Relaxed structures: amorphous SiO2/HfO2 with an oxide layer of 75% Ba and 25% Bi

Each slab has the added oxide between SiO2 below and HfO2 above. Learned potentials melted, quenched and relaxed it. DFT then relaxed only its middle, for up to 12 steps.

A slab (Ba6Bi2Hf24O105Si24), relaxed in r2SCAN:
161
Lattice="10.5 0 0 0 10.5 0 0 0 30" pbc="T T F"
O 2.996 5.014 5.175
O 5.246 6.572 5.515
O 5.366 3.873 5.576
Si 4.455 5.193 5.878
O 0.257 4.085 6.139
O 7.318 8.254 6.11
Si 1.819 4.564 6.242
O 7.016 1.911 6.314
O 10.146 8.079 6.464
Si 5.887 7.631 6.6
O 3.101 0.407 6.696
Si 5.922 2.995 6.836
O 2.465 3.141 6.763
O 1.563 6.036 6.906
Si 8.675 8.676 6.948
O 4.772 8.794 6.853
O 8.685 10.321 6.997
Si 8.118 1.306 7.348
Si 0.922 7.451 7.345
O 2.119 8.527 7.282
Si 3.167 1.871 7.444
Si 3.418 9.474 7.429
O 9.255 2.443 7.459
O 4.248 5.209 7.535
O 4.739 2.2 7.592
Si 10.026 3.853 7.592
O 6.521 4.073 7.927
O 9.201 5.213 7.993
O 6.17 6.789 7.973
Si 5.619 5.339 8.446
O 8.483 7.932 8.373
O 0.644 3.569 8.746
O 7.323 1.287 8.763
O 0.328 7.123 8.838
O 2.486 1.594 8.899
Si 9.276 6.598 8.892
O 3.622 9.763 9.031
Si 3.173 0.521 9.988
O 5.26 5.338 9.966
Si 7.671 0.937 10.3
Si 0.787 3.805 10.331
O 4.505 1.389 10.417
O 8.79 6.283 10.398
O 9.279 1.081 10.608
O 1.765 5.009 10.727
O 7.283 9.94 10.701
O 9.718 3.732 10.932
O 1.133 2.39 11.124
O 6.91 1.992 11.273
O 2.408 10.453 11.27
Si 10.022 2.215 11.539
O 5.417 8.152 11.499
Si 5.316 2.097 11.594
Si 5.223 5.22 11.556
Ba 0.214 9.054 11.781
O 4.978 3.648 11.898
Si 8.174 6.354 11.929
Si 6.726 8.921 11.861
O 6.702 5.63 12.093
Si 2.261 5.613 12.202
O 3.906 5.928 12.164
O 8.047 7.967 12.163
O 1.641 7.069 12.495
O 4.904 1.352 12.991
O 9.887 1.946 13.08
O 9.093 5.716 13.074
O 1.91 4.562 13.347
Ba 3.715 8.645 13.255
O 6.504 9.726 13.284
Ba 1.967 2.122 13.838
Bi 8.241 3.745 13.825
Si 5.881 0.498 14.107
O 1 9.254 14.256
O 7.12 1.494 14.582
Ba 0.805 6.275 15.075
O 4.808 0.093 15.217
O 9.594 4.019 15.435
O 6.931 4.258 15.477
Si 0.393 9.871 15.602
O 0.449 0.998 15.706
O 9.176 9.675 15.675
O 6.44 7.434 16.163
Bi 8.572 1.158 16.309
O 9.061 6.801 16.288
Ba 5.182 2.459 16.494
O 2.93 3.636 16.459
O 3.63 6.244 16.544
Hf 8.295 5.055 16.735
Hf 8.039 8.401 16.948
O 0.913 9.172 16.955
O 7.053 10.326 17.226
Si 3.115 4.942 17.393
Hf 5.346 6.747 17.58
Ba 0.863 2.653 17.774
O 9.429 4.369 18.218
O 1.749 5.216 18.227
O 6.785 5.288 18.153
O 4.4 4.774 18.438
O 4.361 8.363 18.401
O 9.512 0.872 18.465
O 4.734 1.138 18.621
O 9.312 8.353 18.603
O 6.802 8.058 18.675
Hf 5.69 9.926 18.834
Hf 0.564 9.714 18.912
O 1.929 0.646 19.138
O 1.714 8.519 19.848
O 2.373 3.1 19.951
O 7.471 3.078 19.994
Hf 5.821 4.655 20.001
Hf 8.887 4.605 20.122
O 7.323 10.166 20.126
Hf 8.639 1.271 20.222
Hf 3.444 1.51 20.16
Hf 3.501 7.962 20.249
Hf 8.167 8.191 20.217
Hf 1.506 4.922 20.258
O 7.645 6.176 20.441
O 10.362 5.961 20.62
O 5.079 6.412 20.588
O 4.603 9.807 20.621
O 10.101 2.924 20.651
O 4.928 2.967 20.697
O 2.611 6.276 20.738
O 9.873 9.966 20.664
O 3.611 1.133 22.306
O 8.862 1.133 22.295
O 3.613 4.611 22.304
O 8.863 4.61 22.296
O 3.625 8.121 22.301
O 8.876 8.121 22.291
O 0.892 1.123 22.501
O 6.14 1.123 22.5
O 0.893 4.617 22.502
O 6.141 4.617 22.5
O 0.903 8.12 22.492
O 6.151 8.121 22.488
Hf 5.024 2.87 22.792
Hf 10.276 2.869 22.785
Hf 5.037 6.369 22.782
Hf 10.289 6.368 22.778
Hf 5.036 9.871 22.784
Hf 10.289 9.87 22.776
Hf 2.366 1.121 23.892
Hf 7.619 1.122 23.884
Hf 2.368 4.616 23.891
Hf 7.619 4.616 23.884
Hf 2.374 8.119 23.885
Hf 7.626 8.12 23.876
O 8.921 6.368 24.247
O 8.921 9.873 24.245
O 1.218 2.869 24.314
O 3.662 2.872 24.273
O 6.471 2.871 24.313
O 8.913 2.871 24.264
O 1.229 6.373 24.309
O 3.67 6.369 24.255
O 6.481 6.374 24.305
O 1.228 9.867 24.308
O 3.67 9.872 24.256
O 6.482 9.868 24.306

A slab (Ba6Bi2Hf24O105Si24), relaxed in r2SCAN:
161
Lattice="10.5 0 0 0 10.5 0 0 0 30" pbc="T T F"
O 10.183 8.895 5.378
O 0.717 1.18 5.601
O 9.416 6.224 5.649
O 10.373 3.712 5.727
O 7.665 4.291 5.999
O 4.187 0.811 6.096
O 5.076 3.48 6.141
Si 9.2 7.764 6.144
Si 0.645 10.102 6.073
O 7.568 8.087 6.198
O 2.205 9.547 6.229
O 2.51 2.918 6.278
Si 9.216 4.729 6.303
Si 0.905 2.618 6.404
O 4.89 8.663 6.551
Si 3.995 2.358 6.67
Si 6.223 4.49 6.747
O 5.842 6.102 6.709
Si 3.746 9.859 6.77
Si 6.169 7.696 7.007
O 10.27 10.38 7.407
O 9.73 7.758 7.679
O 9.373 4.705 7.933
O 0.59 2.769 8.024
O 4.166 2.169 8.29
O 6.368 3.982 8.275
Si 9.988 9.17 8.421
O 3.679 10.112 8.39
O 6.127 0.39 8.572
O 6.428 7.874 8.63
Si 10.389 3.931 8.946
O 0.977 9.071 9.041
Si 4.596 0.791 9.053
O 8.571 9.499 9.098
O 1.134 5.014 9.346
O 3.576 6.5 9.395
Si 7.423 0.028 9.619
Si 5.162 7.067 9.67
Si 6.12 4.221 9.831
O 8.125 1.466 9.914
O 5.991 5.779 10.04
Si 2.257 5.814 10.233
O 9.826 3.344 10.282
O 4.832 3.45 10.383
O 4.479 0.883 10.646
O 7.332 3.817 10.797
Ba 2.209 9.755 10.835
Si 8.476 2.707 10.86
O 1.612 7.04 11.116
O 4.949 7.839 11.093
O 6.918 10.049 11.091
O 2.709 4.821 11.446
Si 4.507 2.336 11.502
O 2.93 2.318 11.893
O 7.123 6.718 12.206
O 9.785 6.639 12.285
O 8.755 2.508 12.43
Si 2.296 3.689 12.54
Si 5.639 7.354 12.535
O 0.122 0.699 12.604
O 0.721 3.374 12.617
Si 0.829 7.068 12.572
Si 7.201 9.799 12.685
O 5.43 2.412 12.766
O 8.504 8.844 12.815
O 0.869 8.691 12.875
Si 8.463 7.222 13.013
Si 10.208 2.215 13.14
O 5.904 8.846 13.21
O 4.944 6.415 13.604
O 7.167 0.487 13.714
Si 0.701 10.097 13.703
O 1.447 6.259 13.777
O 3.004 3.837 13.992
O 2.148 0.135 14.107
Ba 6.803 4.282 14.11
Ba 4.575 0.498 14.359
O 8.283 6.755 14.532
O 10.063 2.258 14.706
O 10.213 9.907 14.968
Bi 2.967 5.489 15.296
Ba 8.198 1.037 15.939
Ba 6.37 7.502 16.087
Bi 10.323 8.118 16.182
Ba 1.439 1.627 16.253
O 5.012 4.786 16.307
O 5.236 9.838 16.529
O 1.892 4.19 16.621
O 7.972 3.606 16.673
O 1.614 9.134 16.838
O 8.435 8.999 16.864
O 10.428 3.008 18.205
O 3.134 0.568 18.348
Hf 5.008 4.675 18.252
O 6.936 5.795 18.27
O 3.209 5.853 18.334
O 7 0.519 18.417
Hf 8.557 4.232 18.352
O 10.262 5.56 18.401
Hf 5.062 9.98 18.415
O 10.3 0.3 18.462
O 10.289 8.285 18.48
Hf 1.52 4.35 18.578
O 3.567 3.325 18.812
Hf 1.604 9.506 18.762
Hf 8.546 9.507 18.827
O 6.446 8.522 18.938
O 6.28 3.318 19.036
O 3.663 8.622 19.044
Hf 10.319 1.755 19.884
O 8.622 2.88 19.941
Hf 3.157 1.746 19.979
Hf 6.94 1.741 19.998
Hf 3.178 6.931 19.994
Hf 6.949 6.85 19.985
Hf 10.281 6.88 19.964
O 1.488 2.911 20.139
O 1.492 8.079 20.22
O 5.043 0.733 20.322
O 5.061 5.925 20.325
O 8.588 8.091 20.256
O 1.57 0.392 20.45
O 1.552 5.591 20.403
O 8.548 5.589 20.439
O 8.583 0.385 20.48
O 3.307 1.58 22.105
O 6.806 1.577 22.105
O 10.312 1.582 22.106
O 3.305 6.83 22.103
O 6.809 6.826 22.101
O 10.317 6.832 22.104
O 3.303 4.302 22.301
O 6.806 4.3 22.298
O 10.307 4.303 22.298
O 6.807 9.55 22.298
O 3.308 9.553 22.304
O 10.309 9.553 22.303
Hf 1.558 0.168 22.591
Hf 5.056 0.166 22.59
Hf 8.556 0.164 22.59
Hf 1.556 5.419 22.587
Hf 5.054 5.414 22.583
Hf 8.555 5.415 22.585
Hf 3.303 2.829 23.69
Hf 6.803 2.828 23.689
Hf 10.306 2.831 23.69
Hf 3.307 8.078 23.69
Hf 6.807 8.076 23.688
Hf 10.309 8.08 23.692
O 1.556 1.538 24.063
O 5.055 1.533 24.063
O 8.552 1.533 24.061
O 1.552 3.98 24.116
O 5.055 3.974 24.111
O 8.555 3.975 24.112
O 1.556 6.786 24.064
O 5.058 6.781 24.056
O 8.557 6.783 24.057
O 1.559 9.228 24.12
O 5.059 9.223 24.115
O 8.555 9.225 24.116

A slab (Ba6Bi2Hf24O105Si24), relaxed in r2SCAN:
161
Lattice="10.5 0 0 0 10.5 0 0 0 30" pbc="T T F"
O 1.71 0.561 5.414
O 2.025 3.406 5.542
O 2.77 6.049 5.804
O 9.518 6.581 5.794
O 8.828 3.955 5.853
O 4.935 7.755 5.917
O 2.35 8.626 5.922
O 10.242 9.147 5.888
Si 1.447 2 6.135
O 10.325 1.927 6.258
Si 1.227 9.735 6.258
O 7.623 1.511 6.363
Si 3.375 7.465 6.372
Si 2.111 4.739 6.518
O 7.717 8.217 6.469
Si 8.882 2.516 6.63
Si 9.522 5.212 6.637
Si 9.323 7.994 6.576
Si 6.15 8.318 6.889
O 0.576 4.932 7.016
O 5.924 9.937 6.981
Si 6.875 0.625 7.529
O 2.175 1.933 7.592
O 3.033 4.495 7.814
O 1.116 10.161 7.847
O 8.635 5.38 8.004
O 3.365 7.484 7.998
O 9.944 7.774 8.082
O 8.842 2.826 8.228
O 5.944 7.46 8.269
O 8.086 10.448 8.374
O 5.98 1.523 8.521
Si 1.67 0.915 8.745
Si 8.258 4.146 8.979
Si 4.543 7.228 9.087
O 6.67 3.954 9.203
Si 3.43 4.41 9.356
O 2.976 0.38 9.517
O 4.276 3.082 9.619
Si 10.412 8.077 9.617
Si 5.829 2.666 9.675
O 4.287 5.745 9.715
O 0.795 1.765 9.817
Si 8.239 9.984 9.931
O 1.494 8.018 10.027
O 9.816 9.539 10.103
O 4.133 8.335 10.193
O 2.11 4.141 10.291
O 7.344 8.658 10.28
O 8.945 4.154 10.441
O 9.753 6.944 10.556
Si 1.482 2.785 10.921
O 7.842 0.598 11.03
Si 2.737 8.239 11.048
Si 3.303 0.484 11.083
O 6.198 2.325 11.189
O 4.831 0.334 11.413
O 2.572 1.824 11.71
Si 6.989 8.284 11.835
O 2.537 9.699 11.792
O 5.835 7.16 11.948
Si 6.344 0.831 11.979
O 0.352 3.176 11.983
Si 9.335 3.892 12.001
Si 9.66 6.936 12.178
O 3.115 7.103 12.157
O 9.544 5.388 12.631
O 8.334 7.764 12.594
O 6.646 9.671 12.566
O 0.436 7.591 12.927
O 8.507 3.007 12.993
Si 4.572 7.028 12.996
Ba 9.992 0.535 13.114
O 6.138 1.284 13.559
O 4.618 5.705 13.898
O 4.582 8.225 14.079
Bi 1.341 6.022 14.152
Ba 3.484 0.152 14.492
Ba 6.539 3.795 14.729
O 1.104 0.597 15.035
Bi 6.841 10.2 15.018
O 8.473 0.909 15.181
O 10.182 6.239 15.41
O 6.786 6.822 15.634
O 2.492 6.899 15.599
Hf 4.681 6.889 15.816
O 5.342 0.596 16.238
Ba 10.075 2.139 16.44
Hf 8.569 6.574 16.491
O 4.826 4.982 16.602
O 8.299 4.468 16.797
O 4.314 8.623 16.814
Ba 1.309 9.118 16.974
O 9.076 8.454 17.097
Ba 1.574 4.808 17.833
Hf 5.034 10.05 18.005
O 3.198 0.391 18.226
O 10.036 0.322 18.274
O 6.96 0.675 18.29
O 9.753 6.002 18.3
O 3.419 6.339 18.371
O 6.592 8.711 18.359
O 6.739 6.096 18.491
Hf 4.903 4.87 18.594
Hf 8.378 9.653 18.57
Hf 8.169 4.596 18.83
O 1.157 2.543 18.949
O 3.629 3.433 19.008
O 6.396 3.555 19.166
O 1.277 8.178 19.423
O 8.819 2.823 19.471
Hf 3.019 1.656 19.718
Hf 10.312 1.463 19.911
Hf 6.858 1.766 19.931
O 4.649 8.533 19.885
Hf 10.206 7.012 20.007
Hf 3.039 7.327 20.017
Hf 6.45 7.449 19.961
O 8.524 8.243 20.002
O 4.998 0.916 20.219
O 8.429 0.443 20.447
O 1.414 5.831 20.44
O 4.96 5.944 20.441
O 1.492 0.513 20.524
O 8.53 5.664 20.516
O 3.2 1.743 22.091
O 6.7 1.75 22.096
O 10.193 1.747 22.085
O 3.208 6.991 22.086
O 6.715 6.998 22.09
O 10.198 6.993 22.081
O 3.205 4.464 22.287
O 6.704 4.47 22.293
O 10.203 4.464 22.282
O 3.207 9.716 22.278
O 6.705 9.72 22.285
O 10.201 9.719 22.275
Hf 1.452 0.331 22.564
Hf 4.955 0.334 22.576
Hf 8.453 0.338 22.57
Hf 1.454 5.577 22.568
Hf 4.955 5.582 22.575
Hf 8.457 5.586 22.572
Hf 3.2 2.993 23.678
Hf 6.702 3 23.682
Hf 10.2 2.994 23.674
Hf 3.206 8.245 23.669
Hf 6.71 8.248 23.674
Hf 10.205 8.246 23.665
O 1.445 1.697 24.039
O 8.453 1.705 24.048
O 1.454 6.95 24.034
O 4.96 6.95 24.045
O 8.464 6.954 24.047
O 4.947 1.7 24.052
O 1.452 4.141 24.102
O 4.949 4.143 24.107
O 8.454 4.148 24.103
O 1.456 9.391 24.089
O 4.955 9.391 24.099
O 8.457 9.398 24.096

A slab (Ba6Bi2Hf24O105Si24), relaxed in r2SCAN:
161
Lattice="10.5 0 0 0 10.5 0 0 0 30" pbc="T T F"
O 8.546 9.016 5.305
O 9.991 1.163 5.502
O 8.214 6.169 5.534
O 1.482 3.083 5.93
O 9.409 3.753 5.947
O 6.736 4.058 6.13
Si 7.879 7.685 6.068
Si 9.007 10.452 6.056
O 2.165 5.665 6.213
O 6.249 7.796 6.223
O 7.59 0.715 6.273
Si 10.462 2.546 6.291
Si 8.198 4.75 6.377
O 3.49 7.952 6.517
O 4.088 3.887 6.551
Si 2.477 4.132 6.698
O 5.176 10.099 6.739
Si 4.969 8.501 6.961
Si 2.273 7.023 7.112
Si 5.566 3.624 7.179
O 0.841 7.789 7.161
Si 6.334 0.602 7.291
O 9.816 9.944 7.381
O 5.664 2.043 7.491
O 8.616 7.689 7.506
O 10.492 2.224 7.873
Si 10.016 8.405 7.882
O 8.33 4.993 7.994
O 2.137 4.033 8.283
O 5.89 4.426 8.578
O 2.608 6.528 8.637
O 4.992 8.235 8.55
O 6.987 0.029 8.656
Si 7.31 4.896 9.258
Si 0.254 1.835 9.442
O 10.423 8.408 9.432
Si 2.3 5.146 9.456
O 0.946 0.335 9.636
Si 4.2 8.644 9.931
O 2.604 8.947 9.902
O 9.236 1.613 10.028
O 7.296 6.332 10.005
Si 1.036 9.322 10.165
Si 6.536 10.319 10.192
O 7.652 3.724 10.335
O 1.116 2.753 10.385
O 3.543 4.751 10.405
O 1.065 5.582 10.419
O 4.932 10.056 10.371
O 7.312 8.994 10.71
Si 8.107 2.28 10.926
O 6.895 1.171 11.015
O 4.483 7.53 11.051
Si 7.641 7.451 11.128
O 9.161 7.421 11.601
O 0.665 9.215 11.758
Si 3.68 4.412 11.984
Si 0.877 5.393 12.017
Ba 2.201 1.355 12.144
O 4.159 2.955 12.343
O 10.075 4.529 12.325
O 6.706 7.152 12.429
O 8.485 2.495 12.492
Si 5.053 7.06 12.506
O 4.755 5.461 12.643
Si 10.273 8.075 12.619
O 2.207 4.69 12.67
O 0.814 6.819 12.815
Si 9.664 3.32 13.365
O 0.405 2.354 13.675
O 4.606 7.916 13.746
Ba 6.264 3.245 13.886
O 9.622 8.596 13.961
Ba 6.853 9.341 14.326
O 5.439 0.914 14.449
O 8.983 3.997 14.644
Ba 1.485 3.79 15.662
O 4.11 4.281 15.791
Ba 9.104 6.506 15.996
Ba 3.488 7.172 15.986
Bi 4.346 0.894 16.185
O 5.022 9.377 16.465
Bi 10.247 10.472 16.527
O 6.029 2.603 16.627
O 6.407 5.346 16.658
O 7.771 8.993 16.681
O 1.415 9.197 16.676
Si 5.357 4.109 16.766
O 1.079 5.963 16.899
O 0.869 1.7 16.964
Hf 6.361 9.314 17.997
O 5.201 0.685 18.265
O 5.156 4.057 18.414
O 8.29 6.799 18.409
O 0.086 3.919 18.546
O 2.898 7.417 18.548
O 5.634 7.439 18.471
O 7.69 0.537 18.554
O 2.557 3.876 18.578
O 2.568 0.474 18.699
O 7.771 3.859 18.66
Hf 1.654 9.08 18.7
O 10.386 10.277 18.744
Hf 6.542 2.218 18.824
Hf 6.652 5.686 18.816
Hf 1.321 2.231 18.89
Hf 1.266 5.664 18.865
O 0.364 7.645 19.203
Hf 8.979 0.427 20.093
Hf 4.016 0.473 20.107
Hf 9.226 3.859 20.085
Hf 3.899 3.998 20.133
Hf 9.153 7.224 20.137
Hf 4.198 7.504 20.101
O 5.199 9.317 20.057
O 10.312 2.034 20.209
O 5.136 2.252 20.276
O 5.165 5.688 20.297
O 10.345 5.545 20.387
O 2.623 5.649 20.549
O 8.225 9.075 20.519
O 7.811 2.127 20.573
O 2.61 2.219 20.597
O 7.818 5.62 20.612
O 2.661 9.148 20.564
O 3.797 0.389 22.237
O 9.05 0.391 22.245
O 3.796 3.893 22.238
O 9.046 3.894 22.245
O 3.798 7.391 22.237
O 9.049 7.39 22.244
O 1.27 0.396 22.436
O 6.522 0.398 22.436
O 1.268 3.895 22.434
O 6.521 3.897 22.437
O 1.271 7.395 22.435
O 6.522 7.397 22.438
Hf 2.384 2.147 22.721
Hf 7.636 2.147 22.728
Hf 2.385 5.645 22.722
Hf 7.637 5.646 22.73
Hf 2.386 9.145 22.722
Hf 7.637 9.147 22.729
Hf 5.049 0.395 23.822
Hf 10.302 0.395 23.829
Hf 5.049 3.895 23.823
Hf 10.302 3.895 23.828
Hf 5.049 7.395 23.823
Hf 10.301 7.395 23.828
O 0.947 2.146 24.249
O 3.754 2.144 24.192
O 6.195 2.146 24.25
O 9.006 2.147 24.201
O 0.949 5.644 24.248
O 3.756 5.647 24.193
O 9.007 5.647 24.204
O 0.948 9.146 24.248
O 3.756 9.143 24.195
O 6.196 9.148 24.25
O 9.008 9.143 24.202
O 6.196 5.645 24.25

A slab (Ba6Bi2Hf24O105Si24), relaxed in r2SCAN:
161
Lattice="10.5 0 0 0 10.5 0 0 0 30" pbc="T T F"
O 1.194 2.421 5.298
O 9.444 0.815 5.658
O 3.773 2.955 5.723
O 1.853 4.984 5.681
O 1.628 7.661 5.776
O 5.391 8.342 5.932
Si 2.246 3.444 6.016
O 3.962 6.274 6.002
O 7.312 9.922 5.957
O 5.031 0.62 6.072
Si 0.433 1.247 6.12
O 1.341 10.381 6.077
O 9.752 8.802 6.247
Si 2.404 6.354 6.371
O 6.418 5.698 6.503
Si 0.856 8.887 6.514
Si 5.823 9.786 6.546
Si 8.786 10.09 6.51
Si 4.861 2.137 6.63
O 6.269 3.005 6.643
Si 5.295 6.881 6.646
Si 6.443 4.4 7.495
O 0.125 1.775 7.623
O 2.088 3.343 7.615
O 2.34 6.485 8
O 1.108 8.76 8.112
O 8.699 10.322 8.125
O 4.353 1.982 8.182
O 5.27 7.155 8.248
O 5.719 9.681 8.175
O 5.158 4.375 8.491
O 7.704 4.504 8.526
Si 0.986 2.712 8.604
Si 1.553 7.498 9.014
Si 5.941 8.342 9.103
Si 4.478 3.156 9.319
O 0.121 3.906 9.251
O 7.546 8.227 9.344
Si 8.372 9.631 9.523
O 0.398 6.588 9.633
O 1.478 1.642 9.706
O 3.163 3.813 10.055
Si 7.657 4.804 10.169
O 2.49 8.009 10.248
Si 0.112 5.145 10.278
O 9.767 9.414 10.281
O 5.062 8.615 10.419
O 7.398 10.494 10.506
O 5.231 2.465 10.585
O 9.115 5.31 10.805
O 6.622 5.819 10.759
O 3.17 10.493 10.833
O 7.62 3.325 10.897
Si 3.597 8.924 11.004
Si 1.938 0.999 11.09
O 1.162 4.757 11.471
Si 2.538 3.876 11.552
Si 6.369 2.741 11.711
O 0.798 0.207 11.948
Si 10.151 9.512 11.862
O 2.286 2.315 12.028
Si 7.317 10.492 12.129
O 0.011 8.1 12.42
O 6.875 1.46 12.566
O 3.718 8.645 12.615
O 3.373 4.624 12.694
O 8.799 10.065 12.655
Ba 7.922 6.899 12.79
O 6.276 9.433 12.798
O 5.83 3.664 12.906
Si 4.807 9.46 13.625
Si 4.717 4.535 13.682
O 5.345 6.057 13.792
O 4.293 0.421 13.934
Ba 1.542 7.051 14.077
Ba 1.823 1.081 14.57
O 9.594 6.594 14.883
O 5.045 8.678 15.009
O 4.34 3.902 15.108
O 1.093 9.243 15.555
O 10.097 1.349 15.843
Bi 5.293 6.742 15.839
Ba 5.324 1.677 15.995
O 3.286 6.534 16.152
O 10.463 4.261 16.309
Bi 9.761 9.802 16.4
Hf 9.347 5.987 16.675
O 2.736 1.688 16.85
O 7.87 4.47 16.832
Hf 9.34 2.774 17.008
O 7.703 1.444 17.125
O 8.068 7.53 17.115
Ba 2.375 4.312 17.388
Ba 2.266 8.162 17.858
O 0.298 6.478 18.119
O 0.507 10.064 18.297
O 0.335 2.471 18.376
Hf 1.979 1.095 18.548
O 5.781 2.848 18.55
O 5.932 6.354 18.546
Hf 7.045 4.559 18.699
O 6.075 9.695 18.672
O 8.513 9.807 18.673
Hf 7.446 8.013 18.93
Hf 7.302 0.965 19.023
O 3.359 10.263 18.975
O 8.434 3.068 19.087
O 8.444 5.847 19.281
O 2.911 2.397 19.667
O 3.723 4.801 19.665
O 3.667 7.893 19.997
Hf 10.212 6.428 20.101
Hf 9.996 9.778 20.146
Hf 10.066 2.653 20.246
Hf 4.641 2.997 20.202
Hf 4.783 6.328 20.236
Hf 4.749 9.614 20.175
O 8.881 8.043 20.344
O 8.753 0.997 20.461
O 0.807 0.998 20.619
O 5.782 1.071 20.582
O 0.421 4.53 20.601
O 0.835 8.103 20.605
O 6.131 4.55 20.666
O 6.144 8.017 20.689
O 4.857 2.798 22.317
O 10.108 2.799 22.315
O 4.856 6.301 22.316
O 10.106 6.301 22.314
O 4.856 9.798 22.314
O 10.107 9.801 22.314
O 2.135 2.792 22.511
O 7.385 2.793 22.512
O 2.135 6.29 22.511
O 7.385 6.291 22.513
O 2.135 9.792 22.511
O 7.385 9.792 22.51
Hf 1.021 1.042 22.8
Hf 6.272 1.041 22.799
Hf 1.022 4.542 22.799
Hf 6.272 4.543 22.8
Hf 1.023 8.042 22.797
Hf 6.272 8.042 22.799
Hf 3.608 2.791 23.901
Hf 8.859 2.792 23.901
Hf 3.607 6.291 23.9
Hf 8.858 6.292 23.899
Hf 3.608 9.79 23.899
Hf 8.858 9.792 23.9
O 2.463 1.041 24.325
O 4.903 1.044 24.271
O 7.713 1.042 24.324
O 10.154 1.047 24.273
O 2.462 4.541 24.326
O 4.903 4.546 24.272
O 7.713 4.542 24.328
O 10.154 4.547 24.27
O 2.462 8.04 24.323
O 4.903 8.046 24.272
O 7.713 8.042 24.325
O 10.154 8.047 24.27

A slab (Ba6Bi2Hf24O105Si24), relaxed in r2SCAN:
161
Lattice="10.5 0 0 0 10.5 0 0 0 30" pbc="T T F"
O 4.05 3.231 5.356
O 6.595 4.036 5.429
O 1.349 4.02 5.609
O 7.47 6.649 5.619
O 6.12 1.372 5.766
O 3.249 5.728 5.839
O 5.039 7.69 5.774
Si 5.555 2.891 5.941
O 9.084 4.483 6.027
O 6.96 9.418 5.976
Si 2.902 4.169 6.089
Si 7.578 5.099 6.193
Si 6.583 7.89 6.255
O 8.576 0.774 6.447
Si 0.034 3.964 6.593
Si 3.808 7.034 6.603
Si 7.029 0.372 6.702
O 2.605 8.134 6.713
O 0.534 10.145 6.945
O 0.008 2.388 6.981
Si 9.966 0.881 7.257
O 5.448 2.96 7.547
Si 1.488 8.949 7.599
O 2.979 3.756 7.68
O 6.995 5.216 7.728
O 0.316 5.029 7.784
O 6.71 7.757 7.88
O 4.504 6.445 7.977
O 0.514 7.755 8.154
O 6.599 0.377 8.326
Si 6.077 6.374 8.447
Si 4.164 3.02 8.504
O 2.411 9.719 8.684
O 9.461 0.794 8.787
Si 0.559 6.25 8.795
O 3.743 1.508 8.912
Si 3.441 0.086 9.635
O 1.946 6.158 9.64
O 4.451 3.89 9.819
Si 6.551 0.046 9.861
O 9.821 5.857 9.857
O 6.203 6.499 10.035
O 9.48 3.099 10.129
O 4.978 10.128 10.06
Si 9.012 1.543 10.181
O 7.468 9.31 10.391
O 7.383 1.353 10.463
Si 9.312 4.61 10.833
O 3.948 7.338 10.987
O 2.675 0.14 11.059
Si 2.575 6.444 11.111
O 7.7 4.605 11.152
Si 4.011 3.771 11.372
Si 5.473 7.012 11.369
O 9.748 0.813 11.463
O 2.972 2.598 11.681
O 3.153 5.071 11.776
Si 7.465 8.809 11.934
O 1.702 7.284 12.124
O 5.404 3.463 12.15
O 10.13 4.708 12.206
O 5.903 8.384 12.173
Si 3.056 1.111 12.345
O 8.312 7.506 12.253
Si 6.675 4.501 12.399
O 5.81 5.91 12.498
Si 9.452 0.094 12.919
O 7.863 10.067 12.907
O 4.45 0.687 12.965
Bi 10.191 7.127 13.245
O 10.393 9.364 13.323
O 1.849 1.017 13.414
Bi 0.493 2.738 13.42
Ba 3.393 8.784 13.539
O 7.284 4.128 13.804
O 9.466 1.269 14.053
Ba 6.318 1.724 14.35
Ba 7.018 6.553 15.101
O 9.612 7.316 15.325
O 0.86 3.39 15.421
O 4.339 6.916 15.393
O 4.18 9.838 15.787
O 3.462 2.628 15.894
Ba 10.409 9.82 16.273
Si 1.902 2.69 16.484
O 1.723 1.106 16.788
Hf 4.205 8.136 16.848
O 7.005 4.856 16.884
O 1.941 8.233 16.926
Ba 0.349 5.788 16.997
Hf 3.901 0.887 17.083
O 5.946 1.273 17.055
Ba 4.477 4.509 17.336
O 6.187 8.063 17.346
O 1.814 3.672 17.799
O 3.598 6.921 18.497
O 3.642 9.8 18.485
O 3.71 2.167 18.618
O 8.653 2.911 18.598
Hf 7.45 4.657 18.739
O 8.655 6.459 18.73
O 8.098 9.881 18.746
Hf 6.965 1.542 18.762
Hf 1.974 8.43 18.915
O 6.113 3.267 19.114
Hf 7.116 7.971 19.072
O 0.458 9.697 19.086
O 0.785 6.955 19.321
O 6.091 6.039 19.476
Hf 2.415 2.915 19.874
O 0.712 1.837 19.96
O 5.931 0.635 20.093
O 0.46 4.521 20.24
Hf 9.433 10.014 20.247
Hf 4.354 6.544 20.331
O 5.6 8.377 20.29
Hf 9.699 2.957 20.358
Hf 9.846 6.216 20.41
Hf 4.358 10.144 20.406
O 3.3 4.757 20.62
O 8.5 1.248 20.755
O 8.413 4.709 20.777
O 8.657 8.18 20.756
O 3.051 8.267 20.773
O 3.092 1.179 20.894
O 4.375 2.974 22.474
O 9.624 2.975 22.469
O 4.372 6.472 22.467
O 9.622 6.474 22.462
O 4.377 9.978 22.473
O 9.626 9.979 22.466
O 1.845 2.975 22.668
O 7.094 2.972 22.666
O 1.841 6.475 22.657
O 7.092 6.474 22.656
O 1.847 9.977 22.667
O 7.094 9.973 22.664
Hf 8.208 4.724 22.945
Hf 2.958 8.224 22.949
Hf 8.208 8.223 22.943
Hf 2.961 1.227 22.958
Hf 8.21 1.224 22.951
Hf 2.958 4.726 22.951
Hf 0.369 6.474 24.049
Hf 0.369 2.975 24.057
Hf 5.622 2.973 24.059
Hf 5.622 6.472 24.051
Hf 0.372 9.974 24.054
Hf 5.623 9.971 24.058
O 4.324 1.227 24.437
O 9.573 1.227 24.428
O 4.323 4.727 24.429
O 9.571 4.73 24.424
O 4.324 8.223 24.424
O 9.573 8.225 24.419
O 1.515 1.225 24.481
O 6.767 1.221 24.477
O 1.514 4.727 24.475
O 6.766 4.725 24.473
O 1.516 8.222 24.474
O 6.768 8.22 24.474
